Relaxed structures from a DFT study of SiH2(NEt2)2 adsorbed on fluorinated monoclinic HfO2(-111), with 18.3 F per nm²

They can include metastable forms and reference structures, such as a clean host or a free molecule. Learned potentials proposed many of the starting structures, and made any amorphous part.

A slab (F64Hf48O64), relaxed in r2SCAN+rVV10 with the first 64 atoms held:
176
Lattice="14.5298 0 0 -5.9445 12.018 0 0 0 28" pbc="T T F"
F -1.193 2.965 5
F 6.072 2.965 5
F -4.166 8.973 5
F 3.099 8.973 5
F 3.306 3.87 5.549
F 10.571 3.87 5.549
F 0.333 9.879 5.549
F 7.598 9.879 5.549
F 3.606 1.251 5.791
F 10.871 1.251 5.791
F 0.634 7.26 5.791
F 7.899 7.26 5.791
F 1.151 2.076 5.911
F 8.416 2.076 5.911
F -1.821 8.085 5.911
F 5.444 8.085 5.911
F -1.572 5.161 6.112
F 5.693 5.161 6.112
F -4.544 11.17 6.112
F 2.72 11.17 6.112
F 6.297 0.886 6.436
F 13.562 0.886 6.436
F 3.325 6.895 6.436
F 10.59 6.895 6.436
Hf -0.666 3.264 6.786
Hf 6.599 3.264 6.786
O 0.998 4.401 6.83
O 8.263 4.401 6.83
Hf -3.638 9.273 6.786
Hf 3.627 9.273 6.786
O -1.975 10.41 6.83
O 5.29 10.41 6.83
Hf 2.583 2.976 7.045
Hf 9.848 2.976 7.045
Hf -0.39 8.985 7.045
Hf 6.875 8.985 7.045
Hf 4.534 0.224 7.232
Hf 11.798 0.224 7.232
Hf 1.561 6.233 7.232
Hf 8.826 6.233 7.232
F 4.669 2.536 7.5
F 11.934 2.536 7.5
F 1.697 8.545 7.5
F 8.962 8.545 7.5
Hf 0.594 0.057 7.713
Hf 7.859 0.057 7.713
Hf -2.378 6.066 7.713
Hf 4.886 6.066 7.713
F 2.597 0.855 7.872
F 9.862 0.855 7.872
O 3.184 4.897 7.941
O 10.449 4.897 7.941
F -0.375 6.864 7.872
F 6.89 6.864 7.872
O 0.212 10.906 7.941
O 7.477 10.906 7.941
O 0.46 2.122 8.205
O 7.725 2.122 8.205
O -2.512 8.131 8.205
O 4.753 8.131 8.205
O -1.278 4.492 8.454
O 5.987 4.492 8.454
O -4.251 10.501 8.454
O 3.014 10.501 8.454
O 4.763 0.585 9.17
O 12.028 0.585 9.17
O 1.791 6.594 9.17
O 9.056 6.594 9.17
O 2.823 2.841 9.479
O 10.088 2.841 9.479
O -0.15 8.85 9.479
O 7.115 8.85 9.479
O 0.309 0.11 9.816
O 7.574 0.11 9.816
O -2.663 6.119 9.816
O 4.602 6.119 9.816
Hf 2.772 4.924 10.088
Hf 10.037 4.924 10.088
Hf -0.2 10.933 10.088
Hf 7.065 10.933 10.088
Hf 0.918 2.141 10.297
Hf 8.182 2.141 10.297
O 0.872 4.238 10.267
O 8.137 4.239 10.267
Hf -2.055 8.15 10.297
Hf 5.21 8.15 10.297
O -2.101 10.248 10.267
O 5.164 10.247 10.267
O -1.079 2.586 10.537
O 6.186 2.586 10.537
Hf -1.124 4.684 10.513
Hf 6.141 4.684 10.512
O -4.051 8.595 10.537
O 3.214 8.595 10.537
Hf -4.096 10.693 10.513
Hf 3.169 10.693 10.513
Hf 4.289 1.899 10.716
Hf 11.554 1.899 10.716
Hf 1.317 7.908 10.716
Hf 8.582 7.908 10.716
O 2.456 0.706 10.987
O 9.721 0.706 10.987
O -0.516 6.715 10.987
O 6.749 6.715 10.987
O 4.238 3.984 11.33
O 11.503 3.984 11.33
O 1.266 9.993 11.33
O 8.531 9.993 11.33
O 5.27 0.225 11.639
O 12.534 0.225 11.639
O 2.297 6.234 11.639
O 9.562 6.234 11.639
O 1.065 2.333 12.352
O 8.33 2.333 12.352
O -1.907 8.342 12.352
O 5.358 8.342 12.352
O -0.66 4.709 12.605
O 6.604 4.708 12.605
O -3.633 10.717 12.605
O 3.632 10.717 12.605
O 3.874 1.925 12.858
O 11.139 1.925 12.859
F -2.799 5.965 12.941
F 4.465 5.965 12.941
O 0.902 7.934 12.859
O 8.167 7.934 12.859
F -5.772 11.974 12.941
F 1.493 11.974 12.941
Hf 2.175 0.76 13.086
Hf 9.44 0.76 13.086
Hf -0.797 6.769 13.086
Hf 6.468 6.769 13.086
F 2.384 4.275 13.315
F 9.649 4.274 13.315
F -0.588 10.283 13.315
F 6.676 10.283 13.315
Hf 5.496 0.582 13.574
Hf 12.761 0.583 13.574
Hf 2.523 6.592 13.574
Hf 9.789 6.592 13.574
Hf 4.474 3.84 13.766
Hf 11.739 3.84 13.766
Hf 1.501 9.849 13.767
Hf 8.766 9.849 13.766
O 6.061 2.417 13.969
O 13.326 2.417 13.969
Hf 0.454 3.56 14.035
Hf 7.719 3.56 14.035
O 3.089 8.426 13.969
O 10.354 8.426 13.969
Hf -2.518 9.569 14.035
Hf 4.747 9.569 14.035
F 0.757 5.939 14.377
F 8.022 5.939 14.377
F -2.215 11.948 14.377
F 5.05 11.948 14.377
F 1.368 1.661 14.691
F 8.633 1.661 14.692
F -1.605 7.67 14.691
F 5.66 7.67 14.692
F -1.351 4.722 14.907
F 5.914 4.722 14.907
F -4.324 10.731 14.907
F 2.941 10.731 14.907
F 3.456 5.555 15.014
F 10.721 5.555 15.014
F 0.484 11.564 15.014
F 7.748 11.564 15.014
F 3.754 2.934 15.258
F 11.019 2.934 15.258
F 0.782 8.943 15.258
F 8.047 8.943 15.258
F 0.994 3.855 15.817
F 8.259 3.855 15.817
F -1.979 9.864 15.817
F 5.286 9.864 15.817

A slab (C8F64H22Hf48N2O64Si), relaxed in r2SCAN+rVV10 with the first 64 atoms held:
209
Lattice="14.5298 0 0 -5.9445 12.018 0 0 0 35" pbc="T T F"
F -1.193 2.965 5
F 6.072 2.965 5
F -4.166 8.973 5
F 3.099 8.973 5
F 3.306 3.87 5.549
F 10.571 3.87 5.549
F 0.333 9.879 5.549
F 7.598 9.879 5.549
F 3.606 1.251 5.791
F 10.871 1.251 5.791
F 0.634 7.26 5.791
F 7.899 7.26 5.791
F 1.151 2.076 5.911
F 8.416 2.076 5.911
F -1.821 8.085 5.911
F 5.444 8.085 5.911
F -1.572 5.161 6.112
F 5.693 5.161 6.112
F -4.544 11.17 6.112
F 2.72 11.17 6.112
F 6.297 0.886 6.436
F 13.562 0.886 6.436
F 3.325 6.895 6.436
F 10.59 6.895 6.436
Hf -0.666 3.264 6.786
Hf 6.599 3.264 6.786
O 0.998 4.401 6.83
O 8.263 4.401 6.83
Hf -3.638 9.273 6.786
Hf 3.627 9.273 6.786
O -1.975 10.41 6.83
O 5.29 10.41 6.83
Hf 2.583 2.976 7.045
Hf 9.848 2.976 7.045
Hf -0.39 8.985 7.045
Hf 6.875 8.985 7.045
Hf 4.534 0.224 7.232
Hf 11.798 0.224 7.232
Hf 1.561 6.233 7.232
Hf 8.826 6.233 7.232
F 4.669 2.536 7.5
F 11.934 2.536 7.5
F 1.697 8.545 7.5
F 8.962 8.545 7.5
Hf 0.594 0.057 7.713
Hf 7.859 0.057 7.713
Hf -2.378 6.066 7.713
Hf 4.886 6.066 7.713
F 2.597 0.855 7.872
F 9.862 0.855 7.872
O 3.184 4.897 7.941
O 10.449 4.897 7.941
F -0.375 6.864 7.872
F 6.89 6.864 7.872
O 0.212 10.906 7.941
O 7.477 10.906 7.941
O 0.46 2.122 8.205
O 7.725 2.122 8.205
O -2.512 8.131 8.205
O 4.753 8.131 8.205
O -1.278 4.492 8.454
O 5.987 4.492 8.454
O -4.251 10.501 8.454
O 3.014 10.501 8.454
O 4.777 0.598 9.159
O 12.035 0.579 9.167
O 1.781 6.598 9.184
O 9.047 6.599 9.18
O 2.83 2.851 9.492
O 10.088 2.857 9.476
O -0.183 8.806 9.458
O 7.139 8.833 9.499
O 0.319 0.109 9.817
O 7.577 0.138 9.806
O -2.675 6.117 9.812
O 4.614 6.114 9.811
Hf 10.022 4.944 10.102
Hf 2.762 4.965 10.118
Hf -0.182 10.892 10.053
Hf 7.077 10.916 10.086
O -2.11 10.241 10.213
O 5.182 10.229 10.241
Hf 0.927 2.148 10.301
Hf 8.194 2.143 10.31
O 0.869 4.247 10.277
O 8.12 4.251 10.258
Hf -2.052 8.148 10.283
Hf 5.195 8.153 10.285
Hf -1.125 4.687 10.495
Hf 6.143 4.685 10.504
O 3.226 8.592 10.536
Hf -4.085 10.689 10.506
Hf 3.154 10.697 10.526
O -1.072 2.583 10.559
O 6.19 2.577 10.591
O -4.049 8.591 10.556
Hf 4.29 1.873 10.681
Hf 11.548 1.882 10.689
Hf 1.319 7.923 10.77
Hf 8.589 7.893 10.752
O 2.463 0.713 10.978
O 9.715 0.739 10.979
O -0.549 6.694 11.002
O 6.722 6.725 11.036
O 1.286 9.988 11.144
O 11.497 3.993 11.335
O 4.238 3.99 11.353
O 8.543 9.988 11.367
O 5.246 0.12 11.631
O 12.563 0.209 11.621
O 9.537 6.219 11.671
O 2.381 6.26 11.677
O 1.176 2.387 12.361
O 8.438 2.426 12.368
O 5.194 8.266 12.393
O -1.832 8.429 12.352
O -0.723 4.658 12.602
O 6.526 4.691 12.626
O -3.551 10.746 12.576
O 3.868 10.818 12.552
O 3.965 1.875 12.837
O 11.201 1.914 12.827
F 7.499 0.026 12.927
O 0.856 7.844 12.88
O 8.114 7.944 12.912
F -5.714 12.005 12.925
Hf 2.238 0.763 13.082
Hf 9.467 0.766 13.112
F -2.86 5.974 13.068
Hf -0.808 6.753 13.097
Hf 6.411 6.767 13.114
F 4.411 5.939 13.24
F 6.669 10.268 13.341
Hf 5.605 0.539 13.51
Hf 12.791 0.579 13.544
F 2.484 4.353 13.488
F 9.735 4.375 13.497
Hf 4.589 3.78 13.609
Hf 11.861 3.808 13.597
Hf 9.734 6.646 13.659
Hf 2.462 6.756 13.664
F -0.249 10.205 13.699
Hf 8.774 9.874 13.772
O -1.109 2.398 13.936
O 6.156 2.375 13.916
O -4.162 8.505 13.877
Hf 0.528 3.583 14.038
Hf -2.474 9.573 13.975
Hf 4.672 9.594 13.961
Hf 7.77 3.588 14.071
O 2.882 8.676 14.22
F 0.722 5.832 14.328
F -2.106 11.895 14.336
F 7.944 5.899 14.374
F 11.06 0.049 14.455
F 1.477 1.687 14.696
F 8.708 1.734 14.724
F -1.668 7.671 14.678
F 5.695 7.756 14.72
F 5.886 4.666 14.929
F -1.412 4.784 14.875
F -4.255 10.768 14.883
F 2.952 11.082 14.854
F 7.807 11.549 14.99
Hf 1.356 9.869 15.102
F 3.83 3.05 15.202
F 11.114 3.078 15.192
F 10.468 6.045 15.324
F 8.144 8.957 15.306
F 0.514 11.805 15.277
F 3.091 6.092 15.365
F 0.699 8.182 15.712
F -1.767 9.856 15.764
F 5.082 9.929 15.807
F 0.846 3.778 15.895
F 8.177 3.823 15.904
H 3.262 8.181 16.603
H 8.021 0.266 16.991
H 1.585 6.379 17.089
H -0.998 11.46 17.053
H 3.516 11.301 17.157
N 1.719 10.207 17.304
C 2.521 11.474 17.568
H -0.12 9.302 17.823
Si 2.767 8.733 17.867
C -0.459 11.426 17.993
H 6.025 0.344 18.123
H 1.856 4.202 18.12
C 0.431 10.199 18.11
C 1.466 6.307 18.167
H 0.391 6.203 18.352
H 3.284 5.182 18.464
C 2.214 5.079 18.659
H 3.815 9.376 18.676
N 1.953 7.561 18.762
H -1.205 11.361 18.787
C 2.636 11.889 19.026
H 9.237 0.742 19.064
H 0.717 10.065 19.157
H 7.628 0.162 19.463
H 3.083 11.115 19.65
H 2.07 4.905 19.727
C 1.851 7.67 20.219
H -0.261 8.183 20.285
H 2.231 8.653 20.514
H 0.072 6.476 20.576
H 2.514 6.936 20.693
C 0.437 7.488 20.754
H 0.423 7.659 21.831

A slab (C8F64H22Hf48N2O64Si), relaxed in r2SCAN+rVV10 with the first 64 atoms held:
209
Lattice="14.5298 0 0 -5.9445 12.018 0 0 0 35" pbc="T T F"
F -1.193 2.965 5
F 6.072 2.965 5
F -4.166 8.973 5
F 3.099 8.973 5
F 3.306 3.87 5.549
F 10.571 3.87 5.549
F 0.333 9.879 5.549
F 7.598 9.879 5.549
F 3.606 1.251 5.791
F 10.871 1.251 5.791
F 0.634 7.26 5.791
F 7.899 7.26 5.791
F 1.151 2.076 5.911
F 8.416 2.076 5.911
F -1.821 8.085 5.911
F 5.444 8.085 5.911
F -1.572 5.161 6.112
F 5.693 5.161 6.112
F -4.544 11.17 6.112
F 2.72 11.17 6.112
F 6.297 0.886 6.436
F 13.562 0.886 6.436
F 3.325 6.895 6.436
F 10.59 6.895 6.436
Hf -0.666 3.264 6.786
Hf 6.599 3.264 6.786
O 0.998 4.401 6.83
O 8.263 4.401 6.83
Hf -3.638 9.273 6.786
Hf 3.627 9.273 6.786
O -1.975 10.41 6.83
O 5.29 10.41 6.83
Hf 2.583 2.976 7.045
Hf 9.848 2.976 7.045
Hf -0.39 8.985 7.045
Hf 6.875 8.985 7.045
Hf 4.534 0.224 7.232
Hf 11.798 0.224 7.232
Hf 1.561 6.233 7.232
Hf 8.826 6.233 7.232
F 4.669 2.536 7.5
F 11.934 2.536 7.5
F 1.697 8.545 7.5
F 8.962 8.545 7.5
Hf 0.594 0.057 7.713
Hf 7.859 0.057 7.713
Hf -2.378 6.066 7.713
Hf 4.886 6.066 7.713
F 2.597 0.855 7.872
F 9.862 0.855 7.872
O 3.184 4.897 7.941
O 10.449 4.897 7.941
F -0.375 6.864 7.872
F 6.89 6.864 7.872
O 0.212 10.906 7.941
O 7.477 10.906 7.941
O 0.46 2.122 8.205
O 7.725 2.122 8.205
O -2.512 8.131 8.205
O 4.753 8.131 8.205
O -1.278 4.492 8.454
O 5.987 4.492 8.454
O -4.251 10.501 8.454
O 3.014 10.501 8.454
O 4.762 0.584 9.184
O 12.03 0.589 9.167
O 1.793 6.589 9.168
O 9.059 6.595 9.166
O 2.835 2.833 9.502
O 10.092 2.843 9.476
O -0.151 8.858 9.489
O 7.111 8.853 9.466
O 0.311 0.112 9.816
O 7.572 0.111 9.819
O -2.662 6.119 9.813
O 4.603 6.113 9.818
Hf 2.779 4.917 10.091
Hf 10.04 4.926 10.087
Hf -0.206 10.946 10.116
Hf 7.059 10.936 10.085
O 8.137 4.244 10.245
Hf 0.924 2.14 10.297
Hf 8.186 2.145 10.29
O 0.874 4.237 10.26
Hf -2.054 8.15 10.294
Hf 5.212 8.153 10.295
O -2.105 10.248 10.284
O 5.161 10.251 10.264
O -1.073 2.586 10.537
O 6.192 2.587 10.542
Hf -1.12 4.684 10.508
Hf 6.148 4.686 10.51
O -4.055 8.592 10.526
O 3.216 8.595 10.537
Hf -4.105 10.685 10.507
Hf 3.167 10.694 10.512
Hf 11.56 1.902 10.711
Hf 1.321 7.902 10.709
Hf 8.578 7.907 10.704
Hf 4.304 1.882 10.755
O 2.458 0.691 10.999
O 9.723 0.709 10.98
O -0.516 6.71 10.982
O 6.75 6.725 10.975
O 11.508 3.987 11.327
O 1.275 9.992 11.339
O 8.515 9.991 11.318
O 4.248 3.975 11.359
O 12.526 0.226 11.637
O 2.305 6.226 11.629
O 9.565 6.237 11.634
O 5.255 0.222 11.692
O 1.071 2.336 12.35
O 8.367 2.371 12.337
O -1.921 8.327 12.349
O 5.386 8.365 12.346
O -0.662 4.704 12.605
O 6.641 4.742 12.586
O -3.713 10.668 12.603
O 3.621 10.73 12.613
O 0.905 7.918 12.839
O 3.858 1.913 12.91
O 11.146 1.936 12.855
F -2.796 5.963 12.942
F 4.477 5.971 12.939
O 8.184 7.941 12.851
F -5.789 11.985 12.938
F 1.501 12.014 12.922
Hf 2.166 0.744 13.075
Hf 9.445 0.778 13.068
Hf -0.792 6.765 13.081
Hf 6.478 6.79 13.08
F 2.385 4.29 13.32
F 9.664 4.294 13.315
F -0.566 10.229 13.306
F 6.688 10.306 13.333
Hf 12.753 0.593 13.579
Hf 2.522 6.592 13.568
Hf 9.796 6.599 13.572
Hf 5.532 0.578 13.673
Hf 4.482 3.845 13.729
Hf 1.534 9.83 13.733
Hf 8.794 9.861 13.73
Hf 11.751 3.848 13.757
O 6.078 2.45 13.87
O 3.129 8.414 13.904
O -1.197 2.426 13.967
Hf 0.463 3.563 14.035
Hf 7.732 3.588 14.008
O -4.165 8.424 13.992
Hf -2.505 9.562 14.022
Hf 4.764 9.58 14.048
F -2.227 11.814 14.258
F 0.753 5.928 14.376
F 8.029 5.956 14.382
F 5.035 11.963 14.379
F 1.376 1.663 14.683
F 8.596 1.658 14.673
F -1.585 7.676 14.69
F 5.677 7.683 14.693
F -1.353 4.731 14.909
F 5.924 4.726 14.882
F 2.994 10.648 14.932
F -4.335 10.755 14.913
F 3.454 5.615 15.026
F 10.724 5.571 15.02
F 0.611 11.4 14.963
F 7.737 11.626 15.038
F 11.02 2.938 15.25
F 0.868 8.847 15.224
F 8.068 8.982 15.242
F 3.722 3.043 15.262
H 5.098 1.031 15.741
F 0.963 3.834 15.839
F 8.286 3.864 15.799
F -1.975 9.862 15.821
F 5.323 9.873 15.83
H 2.98 0.556 16.374
H 9.356 0.475 16.642
H 5.961 2.893 16.98
Si 5.508 1.493 17.157
H 2.129 1.75 17.323
C 2.78 0.87 17.397
H 1.584 10.693 17.481
H -0.153 10.878 17.552
H -4.79 11.492 17.569
N 6.846 0.643 17.746
C 9.355 0.605 17.723
H 8.068 2.32 17.807
N 4.062 1.219 17.999
H 10.218 1.214 17.995
C 0.781 11.225 18.003
C -3.884 11.758 18.117
C 8.082 1.296 18.187
H -3.247 10.874 18.178
H 3.54 11.64 18.18
H 3.516 3.725 18.974
H 1.761 0.025 19.128
H 8.095 1.368 19.284
C 4.024 1.663 19.394
H 2.126 2.723 19.393
C 0.791 10.868 19.483
C 3.178 2.909 19.615
H 0.672 9.791 19.609
H 5.055 1.859 19.71
H 3.668 0.847 20.033
H 1.728 11.157 19.962
H -0.028 11.367 20.005
H 3.245 3.232 20.655

A slab (C8F64H22Hf48N2O64Si), relaxed in r2SCAN+rVV10 with the first 64 atoms held:
209
Lattice="14.5298 0 0 -5.9445 12.018 0 0 0 35" pbc="T T F"
F -1.193 2.965 5
F 6.072 2.965 5
F -4.166 8.973 5
F 3.099 8.973 5
F 3.306 3.87 5.549
F 10.571 3.87 5.549
F 0.333 9.879 5.549
F 7.598 9.879 5.549
F 3.606 1.251 5.791
F 10.871 1.251 5.791
F 0.634 7.26 5.791
F 7.899 7.26 5.791
F 1.151 2.076 5.911
F 8.416 2.076 5.911
F -1.821 8.085 5.911
F 5.444 8.085 5.911
F -1.572 5.161 6.112
F 5.693 5.161 6.112
F -4.544 11.17 6.112
F 2.72 11.17 6.112
F 6.297 0.886 6.436
F 13.562 0.886 6.436
F 3.325 6.895 6.436
F 10.59 6.895 6.436
Hf -0.666 3.264 6.786
Hf 6.599 3.264 6.786
O 0.998 4.401 6.83
O 8.263 4.401 6.83
Hf -3.638 9.273 6.786
Hf 3.627 9.273 6.786
O -1.975 10.41 6.83
O 5.29 10.41 6.83
Hf 2.583 2.976 7.045
Hf 9.848 2.976 7.045
Hf -0.39 8.985 7.045
Hf 6.875 8.985 7.045
Hf 4.534 0.224 7.232
Hf 11.798 0.224 7.232
Hf 1.561 6.233 7.232
Hf 8.826 6.233 7.232
F 4.669 2.536 7.5
F 11.934 2.536 7.5
F 1.697 8.545 7.5
F 8.962 8.545 7.5
Hf 0.594 0.057 7.713
Hf 7.859 0.057 7.713
Hf -2.378 6.066 7.713
Hf 4.886 6.066 7.713
F 2.597 0.855 7.872
F 9.862 0.855 7.872
O 3.184 4.897 7.941
O 10.449 4.897 7.941
F -0.375 6.864 7.872
F 6.89 6.864 7.872
O 0.212 10.906 7.941
O 7.477 10.906 7.941
O 0.46 2.122 8.205
O 7.725 2.122 8.205
O -2.512 8.131 8.205
O 4.753 8.131 8.205
O -1.278 4.492 8.454
O 5.987 4.492 8.454
O -4.251 10.501 8.454
O 3.014 10.501 8.454
O 4.767 0.582 9.184
O 12.036 0.585 9.161
O 1.786 6.59 9.175
O 9.053 6.596 9.172
O 2.835 2.84 9.505
O 10.091 2.853 9.472
O 7.12 8.844 9.48
O -0.139 8.853 9.514
O 0.313 0.111 9.818
O 7.572 0.109 9.824
O -2.663 6.119 9.813
O 4.602 6.113 9.818
Hf 2.768 4.936 10.109
Hf 10.03 4.944 10.101
Hf -0.198 10.942 10.129
Hf 7.07 10.923 10.083
O 8.129 4.249 10.246
Hf 0.932 2.146 10.303
Hf 8.189 2.151 10.295
O 0.867 4.243 10.259
Hf -2.053 8.151 10.291
Hf 5.211 8.153 10.29
O -2.103 10.247 10.273
O 5.166 10.249 10.253
O -1.071 2.586 10.549
Hf -1.119 4.686 10.497
Hf 6.147 4.687 10.498
O -4.057 8.595 10.518
O 3.214 8.601 10.52
Hf -4.101 10.686 10.509
Hf 3.173 10.694 10.514
O 6.192 2.586 10.555
Hf 4.307 1.864 10.742
Hf 11.559 1.893 10.682
Hf 1.334 7.888 10.741
Hf 8.588 7.893 10.733
O 2.459 0.702 10.995
O 9.723 0.722 10.964
O -0.524 6.699 10.994
O 6.744 6.711 10.986
O 11.502 3.993 11.335
O 8.52 9.987 11.339
O 4.24 3.981 11.364
O 1.287 9.993 11.373
O 12.53 0.215 11.618
O 5.254 0.208 11.695
O 2.318 6.226 11.657
O 9.566 6.229 11.659
O 8.422 2.419 12.336
O -1.953 8.317 12.344
O 5.349 8.343 12.338
O 1.134 2.389 12.353
O -0.726 4.68 12.608
O 6.555 4.717 12.597
O -3.686 10.7 12.586
O 3.663 10.769 12.594
O 11.179 1.92 12.824
F 0.172 0.003 12.912
O 3.89 1.9 12.909
O 0.861 7.914 12.862
O 8.139 7.938 12.875
F 7.459 0.016 12.954
Hf 2.181 0.755 13.079
Hf 9.46 0.794 13.062
F -2.847 5.946 13.098
Hf -0.839 6.764 13.084
Hf 6.432 6.79 13.081
F 4.42 5.947 13.156
F -0.577 10.233 13.32
F 6.666 10.303 13.307
F 2.429 4.372 13.445
F 9.716 4.353 13.447
Hf 12.763 0.582 13.552
Hf 4.58 3.798 13.604
Hf 11.834 3.805 13.627
Hf 5.535 0.566 13.706
Hf 2.46 6.636 13.665
Hf 9.744 6.64 13.65
Hf 1.523 9.841 13.733
Hf 8.775 9.879 13.732
O 6.151 2.42 13.845
O 3.113 8.475 13.828
O -1.138 2.398 13.929
O -4.188 8.485 13.939
Hf 7.762 3.614 14.044
Hf -2.52 9.583 14.017
Hf 4.755 9.602 14.046
Hf 0.493 3.586 14.057
F -2.24 11.823 14.285
F 0.664 5.894 14.367
F 7.955 5.915 14.366
F 5.048 11.995 14.389
F 1.436 1.705 14.69
F 8.675 1.703 14.674
F -1.577 7.721 14.69
F 5.685 7.732 14.695
F -1.407 4.715 14.906
F 5.91 4.685 14.897
F 2.992 10.689 14.908
F -4.346 10.797 14.884
F 0.6 11.388 15
F 7.753 11.585 14.999
F 11.065 3.035 15.188
F 3.751 3.223 15.211
F 0.903 8.824 15.227
F 8.077 8.978 15.247
F 10.491 5.947 15.28
F 3.164 6.044 15.344
H 5.074 1.085 15.691
F -2.043 9.857 15.838
F 5.296 9.904 15.833
F 0.875 3.808 15.89
F 8.2 3.821 15.869
H 1.267 0.509 16.72
H 7.69 1.615 16.776
H 2.167 11.951 17.017
H 5.594 2.912 17.071
Si 5.138 1.519 17.226
C 7.714 0.819 17.523
H -0.247 9.947 17.453
H -2.544 11.382 17.556
C 1.413 0.156 17.739
H -4.928 11.159 17.807
N 3.575 1.418 17.85
H 1.916 2.706 17.855
H 3.464 3.496 17.936
H 1.452 10.017 17.926
N 6.34 0.588 17.97
C 2.887 0.15 18.116
H 9.627 1.512 18.211
C 2.905 2.638 18.314
C 0.428 10.125 18.29
H 0.825 0.787 18.406
C 8.656 1.255 18.637
C 0.193 11.5 18.901
H 0.263 9.348 19.039
H 8.263 2.135 19.149
H -2.971 11.901 19.179
H -0.824 11.568 19.288
H 8.815 0.466 19.372
C 2.797 2.716 19.83
H 0.854 11.644 19.762
H 2.309 3.646 20.126
H 2.208 1.891 20.234
H 3.786 2.683 20.293
